Relaxed structures from a DFT study of the Σ53 (720)[001] symmetric tilt grain boundary in fcc Ir

They can include metastable forms and reference structures, such as a clean host or a free molecule. Learned potentials proposed many of the starting structures, and made any amorphous part.

The cleaved cell (Ir86), relaxed in r2SCAN:
86
Lattice="3.845 0 0 1.9225 13.9959 0 0 0 36.5777" pbc="T T F"
Ir 3.845 13.6 6.642
Ir 3.845 1.388 7.12
Ir 1.923 3.211 7.617
Ir 3.845 11.236 7.886
Ir 3.845 5.092 8.125
Ir 1.923 12.971 8.236
Ir 1.923 6.936 8.639
Ir 1.923 0.898 8.875
Ir 3.845 8.818 9.079
Ir 3.845 2.771 9.388
Ir 1.923 10.642 9.57
Ir 1.923 4.588 9.867
Ir 3.845 12.519 10.169
Ir 3.845 6.433 10.376
Ir 3.845 0.372 10.691
Ir 1.923 8.296 10.899
Ir 1.923 2.208 11.221
Ir 3.845 10.12 11.429
Ir 3.845 4.067 11.772
Ir 1.923 11.972 11.983
Ir 1.923 5.903 12.276
Ir 3.845 13.81 12.498
Ir 3.845 7.727 12.738
Ir 3.845 1.697 13.064
Ir 1.923 9.576 13.32
Ir 1.923 3.554 13.636
Ir 3.845 11.431 13.796
Ir 3.845 5.379 14.165
Ir 1.923 13.299 14.337
Ir 1.923 7.213 14.652
Ir 1.923 1.162 14.867
Ir 3.845 8.994 15.14
Ir 3.845 3 15.452
Ir 1.923 10.907 15.633
Ir 1.923 4.879 16.085
Ir 3.845 12.777 16.185
Ir 3.845 6.683 16.595
Ir 3.845 0.621 16.708
Ir 1.923 8.571 17.031
Ir 1.923 2.482 17.191
Ir 3.845 10.381 17.283
Ir 3.845 4.337 17.944
Ir 1.923 12.263 18.074
Ir 1.923 0.159 18.431
Ir 1.923 6.294 18.431
Ir 1.923 2.91 19.625
Ir 3.845 10.879 19.57
Ir 1.923 8.883 19.754
Ir 3.845 0.976 20.131
Ir 3.845 7.015 20.28
Ir 3.845 13.165 20.764
Ir 1.923 5.205 20.856
Ir 1.923 11.276 21.205
Ir 3.845 3.335 21.37
Ir 3.845 9.358 21.642
Ir 1.923 1.542 21.953
Ir 1.923 7.569 22.126
Ir 1.923 13.653 22.513
Ir 3.845 5.712 22.659
Ir 3.845 11.779 23.041
Ir 1.923 3.881 23.257
Ir 1.923 9.946 23.518
Ir 3.845 2.043 23.804
Ir 3.845 8.09 24.028
Ir 1.923 0.188 24.338
Ir 1.923 6.251 24.526
Ir 1.923 12.347 24.864
Ir 3.845 4.419 25.093
Ir 3.845 10.463 25.382
Ir 1.923 2.578 25.645
Ir 1.923 8.623 25.871
Ir 3.845 0.738 26.198
Ir 3.845 6.803 26.389
Ir 3.845 12.867 26.745
Ir 1.923 4.973 26.922
Ir 1.923 11.043 27.221
Ir 3.845 3.077 27.524
Ir 3.845 9.173 27.71
Ir 1.923 1.264 27.994
Ir 1.923 7.259 28.309
Ir 1.923 13.381 28.468
Ir 3.845 5.462 28.734
Ir 3.845 11.485 28.978
Ir 1.923 3.658 29.16
Ir 1.923 9.633 29.473
Ir 3.845 7.856 29.936
